Relaxed surfaces of NiGaGe (Cmce)

Miller indices refer to the conventional cell with roughly a = 10.8 Å, b = 5.7 Å, c = 5.7 Å. A slab's termination, or an adsorbate's site, needn't be the most stable one. Unless it was free, the lattice is the bulk crystal's, which may come from another functional.

A (201) slab (8 Ga, 8 Ge and 8 Ni atoms), relaxed in RPBE:
24
Lattice="5.7584 0 0 -2.8792 8.007 0 0 0 20.7288" pbc="T T F"
Ge 1.176 7.133 7.018
Ni 2.827 5.423 7.335
Ga 1.458 3.311 7.398
Ga 4.278 3.381 7.438
Ni 2.901 1.247 7.497
Ge -1.774 7.592 7.546
Ge 4.945 0.961 8.863
Ga -1.425 5.393 9.345
Ni 0.028 7.438 9.316
Ga 1.394 5.36 9.361
Ni 0.007 3.278 9.526
Ge 1.989 1.688 9.714
Ge 3.77 3.028 11.015
Ni -0.007 1.438 11.203
Ni 2.852 5.285 11.413
Ga -1.454 7.33 11.384
Ga 1.486 7.363 11.368
Ge 0.814 3.756 11.866
Ni 2.858 3.469 13.232
Ge -1.105 5.131 13.182
Ga 1.48 1.335 13.291
Ga 4.3 1.405 13.331
Ni 0.052 7.3 13.394
Ge 1.703 5.59 13.711

A (201) slab with CO added as an adsorbate (1 C, 8 Ga, 8 Ge, 8 Ni and 1 O atoms), relaxed in RPBE with the first 12 atoms held:
26
Lattice="5.7584 0 0 -2.8792 8.007 0 0 0 20.7288" pbc="T T F"
Ge 1.176 7.133 5.768
Ga 1.458 3.311 6.148
Ni 2.827 5.423 6.085
Ni 2.901 1.247 6.247
Ga 4.278 3.381 6.188
Ge -1.774 7.592 6.296
Ge 4.945 0.961 7.613
Ga -1.425 5.393 8.095
Ga 1.394 5.36 8.111
Ni 0.028 7.438 8.066
Ni 0.007 3.278 8.276
Ge 1.989 1.688 8.464
Ge 3.763 3.037 9.742
Ni -0.024 1.431 9.96
Ni 2.856 5.301 10.146
Ga -1.433 7.333 10.182
Ga 1.432 7.371 10.206
Ge 0.82 3.812 10.552
Ge -1.094 5.124 11.898
Ga 1.479 1.413 11.979
Ni 2.854 3.478 11.958
Ga 4.329 1.485 12.124
Ge 1.699 5.578 12.442
Ni 0.018 7.345 12.439
C -0.282 7.649 14.178
O -0.456 7.807 15.312
